Relaxed structures: Fm-3m CaO(100) on P63/mmc MoSe2(0001)

5 cells of CaO(100) on 6 of MoSe2(0001), with [011] along [11-20]; the film is strained by +1.5% and −2.3% in the plane and +0.4% along its normal. The learned potential PET-MAD placed the film on the substrate, for up to three pairs of terminations. DFT then relaxed up to 6 Å on each side of the interface, with the rest of the substrate held and the rest of the film rigid, and the same atoms of each slab alone.

The interface (40 Ca, 24 Mo, 40 O and 48 Se atoms), relaxed in r2SCAN+rVV10:
152
Lattice="3.31 0 0 0 17.1991 0 0 0 56" pbc="T T F"
Se 1.66 0.955 6.515
Se 0.005 3.822 6.515
Se 1.66 6.688 6.515
Se 0.005 9.555 6.515
Se 1.66 12.421 6.515
Se 0.005 15.288 6.515
Mo 0.003 1.91 8.169
Mo 1.658 4.777 8.169
Mo 0.003 7.643 8.169
Mo 1.658 10.51 8.169
Mo 0.003 13.376 8.169
Mo 1.658 16.243 8.169
Se 1.657 0.954 9.818
Se 0.002 3.82 9.818
Se 1.657 6.687 9.818
Se 0.002 9.553 9.818
Se 1.657 12.42 9.818
Se 0.002 15.286 9.818
Se 0 1.911 13.103
Se 1.655 4.777 13.103
Se 0 7.644 13.103
Se 1.655 10.511 13.103
Se 0 13.377 13.103
Se 1.655 16.244 13.103
Mo 1.655 0.956 14.762
Mo 0 3.822 14.762
Mo 1.655 6.689 14.762
Mo 0 9.555 14.762
Mo 1.655 12.422 14.762
Mo 0 15.288 14.762
Se 0 1.911 16.422
Se 1.655 4.777 16.422
Se 0 7.644 16.422
Se 1.655 10.511 16.422
Se 0 13.377 16.422
Se 1.655 16.244 16.422
Se 1.655 0.956 19.666
Se 0 3.822 19.666
Se 1.655 6.689 19.666
Se 0 9.555 19.666
Se 1.655 12.422 19.666
Se 0 15.288 19.666
Mo 0 1.911 21.325
Mo 1.655 4.777 21.325
Mo 0 7.644 21.325
Mo 1.655 10.511 21.325
Mo 0 13.377 21.325
Mo 1.655 16.244 21.325
Se 1.655 0.956 22.985
Se 0 3.822 22.985
Se 1.655 6.689 22.985
Se 0 9.555 22.985
Se 1.655 12.422 22.985
Se 0 15.288 22.985
Se 1.642 10.497 26.229
Se 3.291 13.374 26.2
Se 1.643 16.254 26.214
Se 3.292 1.918 26.252
Se 1.64 4.777 26.278
Se 3.293 7.631 26.268
Mo 1.637 0.945 27.897
Mo 3.294 3.812 27.929
Mo 1.638 6.691 27.934
Mo 3.298 9.56 27.898
Mo 1.635 12.427 27.86
Mo 3.298 15.282 27.858
Se 1.643 10.532 29.546
Se 3.288 13.379 29.52
Se 1.645 16.215 29.532
Se 3.291 1.886 29.568
Se 1.638 4.772 29.582
Se 3.293 7.669 29.582
Ca 2.104 1.212 32.71
Ca 2.107 4.649 32.731
Ca 2.103 8.084 32.714
O 0.441 9.803 32.749
Ca 2.104 11.521 32.717
Ca 2.104 14.971 32.714
O 0.439 16.692 32.744
O 0.455 2.933 32.757
O 0.452 6.364 32.756
O 0.462 13.246 32.755
O 2.103 1.208 35.074
Ca 0.449 2.927 35.094
O 2.104 4.648 35.087
Ca 0.449 6.368 35.095
O 2.103 8.087 35.077
Ca 0.448 9.806 35.091
O 2.103 11.526 35.077
Ca 0.449 13.247 35.091
O 2.103 14.969 35.073
Ca 0.448 16.689 35.089
Ca 2.103 1.208 37.481
O 0.448 2.928 37.481
Ca 2.103 4.648 37.481
O 0.448 6.367 37.481
Ca 2.103 8.087 37.481
O 0.448 9.807 37.481
Ca 2.103 11.527 37.481
O 0.448 13.247 37.481
Ca 2.103 14.967 37.481
O 0.448 16.687 37.481
O 2.103 1.208 39.888
Ca 0.448 2.928 39.888
O 2.103 4.648 39.888
Ca 0.448 6.367 39.888
O 2.103 8.087 39.888
Ca 0.448 9.807 39.888
O 2.103 11.527 39.888
Ca 0.448 13.247 39.888
O 2.103 14.967 39.888
Ca 0.448 16.687 39.888
Ca 2.103 1.208 42.294
O 0.448 2.928 42.294
Ca 2.103 4.648 42.294
O 0.448 6.367 42.294
Ca 2.103 8.087 42.294
O 0.448 9.807 42.294
Ca 2.103 11.527 42.294
O 0.448 13.247 42.294
Ca 2.103 14.967 42.294
O 0.448 16.687 42.294
O 2.103 1.208 44.701
Ca 0.448 2.928 44.701
O 2.103 4.648 44.701
Ca 0.448 6.367 44.701
O 2.103 8.087 44.701
Ca 0.448 9.807 44.701
O 2.103 11.527 44.701
Ca 0.448 13.247 44.701
O 2.103 14.967 44.701
Ca 0.448 16.687 44.701
Ca 2.104 1.207 47.095
O 0.447 2.927 47.084
Ca 2.104 4.647 47.095
O 0.447 6.367 47.084
Ca 2.104 8.086 47.095
O 0.447 9.807 47.084
Ca 2.104 11.526 47.095
O 0.447 13.247 47.084
Ca 2.104 14.966 47.095
O 0.447 16.686 47.084
O 2.102 1.205 49.434
O 2.102 4.644 49.434
O 2.102 8.084 49.434
O 2.102 11.524 49.434
O 2.102 14.964 49.434
Ca 0.449 2.925 49.466
Ca 0.449 6.364 49.466
Ca 0.449 9.804 49.466
Ca 0.449 13.244 49.466
Ca 0.449 16.684 49.466

The strained slab of Fm-3m CaO(100) alone (40 Ca and 40 O atoms), relaxed in r2SCAN+rVV10:
80
Lattice="3.31 0 0 0 17.1991 0 0 0 30.24" pbc="T T F"
Ca 2.094 1.207 6.756
O 0.439 2.926 6.777
Ca 2.094 4.646 6.756
O 0.438 6.366 6.778
Ca 2.093 8.086 6.756
O 0.438 9.806 6.777
Ca 2.093 11.526 6.756
O 0.438 13.246 6.778
Ca 2.094 14.966 6.756
O 0.439 16.686 6.778
O 2.094 1.207 9.111
Ca 0.439 2.926 9.121
O 2.093 4.647 9.111
Ca 0.439 6.367 9.121
O 2.093 8.087 9.111
Ca 0.439 9.806 9.121
O 2.093 11.526 9.111
Ca 0.439 13.246 9.121
O 2.094 14.966 9.111
Ca 0.439 16.686 9.12
Ca 2.094 1.208 11.512
O 0.439 2.928 11.512
Ca 2.094 4.647 11.512
O 0.439 6.367 11.512
Ca 2.094 8.087 11.512
O 0.439 9.807 11.512
Ca 2.094 11.527 11.512
O 0.439 13.247 11.512
Ca 2.094 14.967 11.512
O 0.439 16.687 11.512
O 2.094 1.208 13.918
Ca 0.439 2.928 13.918
O 2.094 4.647 13.918
Ca 0.439 6.367 13.918
O 2.094 8.087 13.918
Ca 0.439 9.807 13.918
O 2.094 11.527 13.918
Ca 0.439 13.247 13.918
O 2.094 14.967 13.918
Ca 0.439 16.687 13.918
Ca 2.094 1.208 16.325
O 0.439 2.928 16.325
Ca 2.094 4.647 16.325
O 0.439 6.367 16.325
Ca 2.094 8.087 16.325
O 0.439 9.807 16.325
Ca 2.094 11.527 16.325
O 0.439 13.247 16.325
Ca 2.094 14.967 16.325
O 0.439 16.687 16.325
O 2.094 1.208 18.731
Ca 0.439 2.928 18.731
O 2.094 4.647 18.731
Ca 0.439 6.367 18.731
O 2.094 8.087 18.731
Ca 0.439 9.807 18.731
O 2.094 11.527 18.731
Ca 0.439 13.247 18.731
O 2.094 14.967 18.731
Ca 0.439 16.687 18.731
Ca 2.095 1.207 21.126
O 0.438 2.927 21.115
Ca 2.095 4.646 21.126
O 0.438 6.367 21.115
Ca 2.095 8.086 21.126
O 0.438 9.807 21.115
Ca 2.095 11.526 21.126
O 0.438 13.246 21.115
Ca 2.095 14.966 21.126
O 0.438 16.686 21.115
O 2.093 1.204 23.464
Ca 0.44 2.924 23.497
O 2.093 4.644 23.464
Ca 0.44 6.364 23.497
O 2.093 8.084 23.464
Ca 0.44 9.804 23.497
O 2.093 11.524 23.464
Ca 0.44 13.244 23.497
O 2.093 14.964 23.464
Ca 0.44 16.684 23.497
